Relaxed structures from a DFT study of the aqueous cleavage of the Si-H bond of SiH(SiH3)2-H (a cluster model of silicon) by HF2⁻; 3 further explicit waters

They can include metastable forms and fragments. Learned potentials proposed many of the starting structures.

The reactants' complex (2 F, 15 H, 3 O and 3 Si atoms, charge -1, singlet), relaxed in B3LYP-D4 in a continuum of water:
23
pbc="F F F"
Si 0.401 1.424 2.507
Si 1.397 -0.213 1.152
Si 0.438 -2.308 1.598
H 2.853 -0.272 1.459
F 1.059 1.984 -2.744
F 0.983 -0.229 -3.308
O -2.186 0.189 -0.418
O -0.796 -1.616 -1.935
O -0.844 2.608 -0.881
H 0.924 2.783 2.203
H 0.692 1.121 3.935
H -1.073 1.428 2.327
H 1.244 0.131 -0.283
H -1.038 -2.247 1.431
H 0.976 -3.362 0.698
H 0.73 -2.7 3.003
H 1.026 0.903 -3.02
H -1.693 -0.494 -0.939
H -2.139 -0.112 0.502
H -0.13 -1.11 -2.468
H -1.369 -2.044 -2.589
H -1.303 1.759 -0.692
H -0.153 2.376 -1.537

The products' complex (2 F, 15 H, 3 O and 3 Si atoms, charge -1, singlet), relaxed in B3LYP-D4 in a continuum of water:
23
pbc="F F F"
Si 1.882 0.488 0.887
Si 0.675 0.773 -1.113
Si -1.098 2.312 -1.174
H -0.187 2.085 -4.582
F -0.641 -0.391 -0.306
F 1.85 1.82 -1.87
O -0.196 -2.972 0.208
O -0.4 -2.596 2.93
O -1.835 -0.267 2.162
H 3.232 1.121 0.863
H 2.079 -0.953 1.214
H 1.145 1.087 2.036
H 0.792 -0.263 -2.171
H -1.574 2.609 0.208
H -2.27 1.766 -1.918
H -0.751 3.618 -1.803
H -1.378 -1.045 2.548
H -0.331 -2.031 -0.057
H 0.698 -3.192 -0.096
H -0.248 -2.803 1.976
H 0.47 -2.33 3.265
H -0.456 1.382 -4.467
H -1.457 -0.215 1.26

An intermediate (2 F, 15 H, 3 O and 3 Si atoms, charge -1, singlet), relaxed in B3LYP-D4 in a continuum of water:
23
pbc="F F F"
Si 0.031 1.678 -0.184
Si 1.58 0.355 -1.344
Si 0.633 0.981 -3.523
H 1.294 -1.091 -1.579
F 2.389 -0.206 0.314
F 0.022 -0.474 3.625
O -1.449 -1.938 0.468
O 0.897 -1.694 1.794
O -2.42 -0.237 2.405
H 0.108 1.673 1.304
H 0.172 3.098 -0.621
H -1.356 1.267 -0.549
H 2.92 0.911 -1.687
H 0.641 2.446 -3.861
H -0.798 0.576 -3.745
H 1.357 0.352 -4.682
H 1.504 -1.121 1.239
H -1.907 -1.31 1.08
H -1.451 -1.5 -0.397
H 0.094 -1.853 1.227
H 0.453 -1.016 2.801
H -1.605 -0.266 2.953
H -3.111 -0.629 2.96
